Relaxed surfaces of PtLiRhO4 (Imma)

Miller indices refer to the conventional cell with roughly a = 6.0 Å, b = 6.0 Å, c = 8.5 Å. A slab's termination, or an adsorbate's site, needn't be the most stable one. Unless it was free, the lattice is the bulk crystal's, which may come from another functional.

A (011) slab (12 Li, 48 O, 12 Pt and 12 Rh atoms), relaxed in r2SCAN:
84
Lattice="6.0769 0 0 -0.0663 10.5635 0 0 0 29.1667" pbc="T T F"
Rh 0.125 0.09 7.171
Li 2.956 8.751 8.249
Li 6.045 3.564 8.292
O 1.278 9.757 8.446
O 6.046 1.568 8.465
O 4.584 9.742 8.505
O 3.029 1.779 8.644
O -0.045 7.025 8.643
O 1.571 4.442 8.66
O 4.445 4.453 8.689
O 2.999 6.952 8.689
Rh 1.508 0.88 9.65
Pt 4.532 0.869 9.638
Rh 4.486 6.138 9.641
Pt 5.995 8.787 9.629
Pt 3.006 3.53 9.66
Pt 1.476 6.147 9.655
O 2.97 5.264 10.718
O 5.978 10.541 10.666
O 3.031 0.174 10.791
O 1.629 2.527 10.806
O 4.389 2.515 10.809
O 6.025 5.438 10.812
O 1.28 7.852 10.799
O 4.657 7.851 10.798
Li -0.008 3.536 11.473
Li 2.993 8.8 11.483
Rh 3.003 1.746 12.115
Rh 6.002 7.026 12.105
Li 2.928 5.236 12.767
Li 5.935 10.52 12.76
O 4.356 0.941 13.422
O 1.636 0.953 13.434
O 2.973 3.313 13.42
O 1.277 6.225 13.415
O 4.642 6.232 13.43
O 5.976 8.602 13.417
O 2.964 8.794 13.545
O 6.038 3.509 13.553
Pt 1.464 2.618 14.587
Rh 4.505 2.618 14.588
Pt 6.006 5.26 14.583
Rh 1.429 7.901 14.579
Pt 4.47 7.901 14.58
Pt 2.934 10.541 14.583
O 2.97 1.725 15.621
O 5.974 7.01 15.614
O 6.036 1.917 15.749
O 1.292 4.287 15.737
O 2.961 7.206 15.746
O 1.578 9.578 15.745
O 4.298 9.566 15.733
O 4.657 4.294 15.752
Li 6.076 -0.001 16.407
Li 3.006 5.283 16.4
Rh 6.009 3.493 17.062
Rh 2.931 8.773 17.051
Li 2.942 1.72 17.683
Li 5.942 6.983 17.694
O 1.278 2.668 18.369
O 4.655 2.667 18.367
O 5.986 5.081 18.354
O 2.965 5.255 18.449
O 1.545 8.005 18.358
O 4.305 7.993 18.36
O 2.904 10.345 18.376
O 5.967 10.542 18.5
Pt 6.016 1.733 19.538
Rh 1.448 4.381 19.526
Pt 4.459 4.372 19.512
Pt 2.928 6.989 19.507
Rh 4.426 9.639 19.517
Pt 1.403 9.65 19.529
O 5.979 3.494 20.524
O 2.935 3.567 20.478
O 1.489 6.066 20.478
O 4.363 6.078 20.506
O 2.905 8.74 20.522
O 1.35 0.778 20.661
O 4.657 0.762 20.721
O 5.965 8.951 20.701
Li 2.978 1.768 20.917
Li 5.967 6.955 20.875
Rh 5.809 10.429 21.995

A (011) slab (6 Li, 24 O, 6 Pt and 6 Rh atoms), relaxed in r2SCAN with the first 16 atoms held:
42
Lattice="6.0769 0 0 -3.0053 5.2817 0 0 0 28.5102" pbc="T T F"
Li -0.003 3.536 11.456
Rh 3.075 1.746 12.112
Li -2.929 5.237 12.769
O 1.722 0.94 13.42
O 4.437 0.954 13.43
O 3.106 3.32 13.42
O 0.04 3.511 13.547
Pt -1.465 2.619 14.583
Rh 1.574 2.619 14.583
Pt 0.071 5.26 14.583
O 3.108 1.727 15.619
O 0.042 1.917 15.746
O -1.289 4.284 15.737
O 1.426 4.297 15.746
Li 0 0 16.398
Rh 0.073 3.492 17.054
Rh 5.778 0.174 7.081
Li 0.107 3.472 8.319
O 0.07 1.539 8.452
O 1.769 4.459 8.452
O 3.088 1.738 8.622
O -1.485 4.398 8.593
Pt 1.578 0.838 9.622
Pt 3.124 3.495 9.622
Rh 4.603 0.857 9.655
O -2.937 5.242 10.668
O 3.074 0.167 10.801
O 1.708 2.541 10.757
O 4.447 2.527 10.801
Li 3.131 1.713 17.745
O 1.443 2.695 18.344
O -1.287 2.709 18.361
O 0.08 5.06 18.361
O -2.963 5.257 18.454
Pt 0.074 1.715 19.511
Rh -1.457 4.381 19.545
Pt 1.618 4.369 19.511
O 1.523 0.784 20.459
O 4.706 0.797 20.493
O 0.104 3.474 20.513
O 3.144 3.571 20.459
Li 3.119 1.72 20.967

A (101) slab (12 Li, 48 O, 12 Pt and 12 Rh atoms), relaxed in r2SCAN:
84
Lattice="6.0403 0 0 0 10.5465 0 0 0 29.2805" pbc="T T F"
Pt 1.51 1.155 7.06
Li 1.51 4.394 8.242
Li 4.53 9.627 8.229
O 1.51 2.433 8.5
O 0.141 10.541 8.543
O 2.879 10.541 8.543
O 1.51 7.871 8.631
O 4.53 2.636 8.661
O 3.088 5.296 8.713
O 5.972 5.296 8.713
O 4.53 7.787 8.77
Rh 3.041 6.981 9.642
Rh 6.019 6.981 9.642
Pt 1.51 9.632 9.636
Rh 3.021 1.721 9.659
Rh 6.04 1.721 9.659
Pt 4.53 4.38 9.672
O 1.51 0.815 10.701
O 4.53 1.03 10.84
O 4.53 6.111 10.751
O 3.174 3.384 10.855
O 5.887 3.384 10.855
O 1.51 6.309 10.856
O 0.175 8.667 10.852
O 2.846 8.667 10.852
Li 1.51 4.393 11.576
Li 4.53 9.665 11.575
Pt 4.53 2.593 12.146
Pt 1.51 7.872 12.149
Li 1.51 0.781 12.721
Li 4.53 6.06 12.756
O 4.53 4.15 13.441
O 1.51 9.428 13.444
O 3.189 1.794 13.454
O 5.872 1.794 13.454
O 0.17 7.073 13.458
O 2.85 7.073 13.458
O 1.51 4.367 13.593
O 4.53 9.641 13.593
Pt 4.53 0.831 14.64
Rh 0.001 3.465 14.639
Rh 3.019 3.465 14.639
Pt 1.51 6.104 14.64
Rh 0.001 8.743 14.642
Rh 3.019 8.743 14.642
O 4.53 2.567 15.687
O 1.51 7.841 15.688
O 1.51 2.78 15.836
O 0.17 5.134 15.823
O 2.85 5.134 15.823
O 4.53 8.058 15.839
O 3.189 10.414 15.826
O 5.872 10.414 15.826
Li 4.53 6.148 16.524
Li 1.51 0.88 16.559
Pt 1.51 4.336 17.131
Pt 4.53 9.614 17.135
Li 4.53 2.543 17.705
Li 1.51 7.814 17.705
O 4.53 0.631 18.44
O 0.175 3.541 18.429
O 2.846 3.541 18.429
O 1.51 5.899 18.425
O 3.174 8.824 18.425
O 5.887 8.824 18.425
O 4.53 6.097 18.53
O 1.51 0.846 18.579
Pt 1.51 2.576 19.644
Rh 3.041 5.227 19.638
Rh 6.019 5.227 19.638
Pt 4.53 7.828 19.608
Rh 3.021 10.487 19.621
Rh 6.04 10.487 19.621
O 4.53 4.421 20.51
O 1.51 4.336 20.649
O 3.088 6.911 20.568
O 5.972 6.911 20.568
O 4.53 9.571 20.62
O 0.141 1.666 20.738
O 2.879 1.666 20.738
O 1.51 9.775 20.78
Li 1.51 7.814 21.039
Li 4.53 2.58 21.051
Pt 1.51 0.506 22.221

A (110) slab (12 Li, 48 O, 12 Pt and 12 Rh atoms), relaxed in r2SCAN:
84
Lattice="8.5964 0 0 0 8.5917 0 0 0 27.2267" pbc="T T F"
Li 5.393 3.138 7.65
Pt 6.398 6.465 8.013
O 6.305 8.444 8.031
O 0.149 2.295 8.186
O 1.94 4.114 8.241
O 4.495 6.568 8.171
O 4.159 1.988 8.337
Pt 2.089 2.155 8.292
Rh 8.581 4.242 8.312
Rh 4.36 8.51 8.284
O 2.282 0.1 8.392
O 6.499 4.406 8.388
O 8.272 6.21 8.488
Li 7.609 0.884 9.125
Li 3.205 5.339 9.227
O 4.179 0.033 10.249
O 2.3 1.938 10.288
O 8.457 4.336 10.28
Rh 4.308 2.066 10.39
Pt 6.435 4.257 10.423
Rh 8.572 6.381 10.427
Pt 2.159 8.515 10.382
O 6.33 2.183 10.484
O 4.427 4.105 10.513
O 2.061 6.507 10.5
O 0.142 8.403 10.507
O 6.641 6.211 10.676
Li 1.024 3.134 11.483
Li 5.377 7.379 11.508
O 4.432 2.141 12.43
O 6.344 4.055 12.442
O 2.058 8.36 12.437
Pt 6.453 2.041 12.524
Pt 2.165 6.341 12.537
O 0.155 6.461 12.455
Rh 0.015 8.496 12.546
O 8.477 1.947 12.632
Rh 4.301 4.184 12.553
O 6.565 0.021 12.666
O 2.254 4.311 12.669
O 4.181 6.221 12.65
Li 3.263 0.933 13.637
Li 7.561 5.289 13.59
O 8.479 0.001 14.577
O 6.552 1.911 14.557
O 4.179 4.275 14.595
O 2.267 6.201 14.561
Rh 0.002 2.038 14.673
Pt 2.155 4.181 14.703
Rh 4.313 6.318 14.681
Pt 6.464 8.473 14.689
O 2.046 2.167 14.784
O 0.134 4.081 14.797
O 6.356 6.454 14.79
O 4.453 8.353 14.772
Li 5.323 3.089 15.744
Li 1.079 7.435 15.719
O 2.343 0.011 16.551
O 0.129 2.118 16.714
O 2.032 4.039 16.743
O 4.44 6.411 16.72
O 6.359 8.307 16.727
Pt 2.137 1.966 16.804
Rh 0.009 4.156 16.837
Pt 6.458 6.299 16.844
Rh 4.273 8.433 16.8
O 4.159 1.886 16.947
O 6.598 4.284 16.938
O 8.477 6.189 16.977
Li 7.503 0.884 18
Li 3.311 5.339 18.101
O 3.974 0.013 18.739
O 2.201 1.816 18.838
O 6.58 6.122 18.835
Rh 4.282 1.981 18.915
Pt 6.388 4.068 18.934
O 8.458 4.234 18.89
Rh 0.062 6.304 18.942
O 6.238 2.108 18.986
O 4.447 3.927 19.041
O 0.197 8.246 19.056
O 2.006 6.37 19.195
Pt 2.1 8.349 19.214
Li 1.095 3.084 19.577

A (103) slab (8 Li, 32 O, 8 Pt and 8 Rh atoms), relaxed in r2SCAN with the first 22 atoms held:
56
Lattice="6.0403 0 0 3.0202 10.1228 0 0 0 24.675" pbc="T T F"
Rh 3.02 2.709 10.463
Rh 6.04 2.709 10.463
Pt 4.53 7.771 10.463
Li 7.55 9.638 10.848
O 1.51 1.409 10.933
O 4.53 1.516 11.161
O 3.192 6.431 11.204
O 5.868 6.431 11.204
Pt 4.53 5.005 11.76
O 3.192 3.578 12.316
O 5.868 3.578 12.316
O 4.53 8.493 12.359
O 7.55 8.6 12.587
Li 1.51 0.371 12.672
Pt 4.53 2.239 13.057
Rh 3.02 7.3 13.057
Rh 6.04 7.3 13.057
Li 1.51 4.107 13.442
O 4.53 6 13.528
O 3.192 0.899 13.798
O 5.868 0.899 13.798
O 7.55 6.107 13.756
O 7.55 9.412 7.198
O 4.53 9.551 7.435
Rh 3 8.313 7.81
Rh 6.06 8.313 7.81
Li 4.53 1.052 7.916
O 7.55 7.043 8.033
O 4.53 7.076 8.544
Li 4.53 5.21 8.565
Pt 7.55 5.268 8.61
O 2.97 1.695 8.786
O 6.09 1.695 8.786
Pt 1.51 0.45 9.162
O 3.167 9.043 9.667
O 5.893 9.043 9.667
O 1.51 3.798 9.792
O 4.53 3.994 9.996
Li 7.55 5.704 10.988
Pt 7.55 9.601 14.375
O 1.51 2.841 14.872
O 4.53 2.987 14.93
O 2.844 8.151 14.901
O 6.216 8.151 14.901
Rh 2.976 1.828 15.657
Rh 6.085 1.828 15.657
Pt 7.55 6.762 15.739
Li 4.53 8.862 15.699
O 1.51 0.628 16.029
Li 4.53 4.85 15.957
O 4.53 0.556 16.093
O 2.752 5.612 16.682
O 6.308 5.612 16.682
O 2.904 2.863 17.22
O 6.156 2.863 17.22
Pt 1.51 4.141 17.18

A (001) slab (6 Li, 24 O, 6 Pt and 6 Rh atoms), relaxed in r2SCAN with the first 14 atoms held:
42
Lattice="6.0403 0 0 0 6.11 0 0 0 26.3534" pbc="T T F"
O 1.51 1.678 11.468
O 1.51 4.432 11.468
Rh 0 3.055 11.594
Rh 3.02 3.055 11.594
O 4.53 1.678 11.72
O 4.53 4.432 11.72
Li 1.51 0 12.601
O 3.192 3.055 13.641
O 5.868 3.055 13.641
Pt 4.53 1.527 13.743
Pt 4.53 4.582 13.743
O 3.192 0 13.845
O 5.868 0 13.845
Li 1.51 3.055 14.885
O 4.53 1.323 7.335
O 4.53 4.787 7.335
Rh 3.102 0 7.359
Rh 5.959 0 7.359
O 1.51 1.286 7.431
O 1.51 4.824 7.431
Li 4.53 3.055 8.184
O 0.173 0 9.332
O 2.847 0 9.332
Pt 1.51 1.53 9.43
Pt 1.51 4.579 9.43
O 0.183 3.055 9.552
O 2.837 3.055 9.552
Li 4.53 0 10.581
O 4.53 1.37 15.779
O 4.53 4.74 15.779
Rh 0.012 0 15.892
Rh 3.008 0 15.892
O 1.51 1.323 15.965
O 1.51 4.786 15.965
Li 4.53 3.055 17.061
O 0.17 0 17.918
O 2.85 0 17.918
Pt 1.51 1.575 18.101
Pt 1.51 4.535 18.101
O 0.226 3.055 18.289
O 2.794 3.055 18.289
Li 4.53 0 18.651
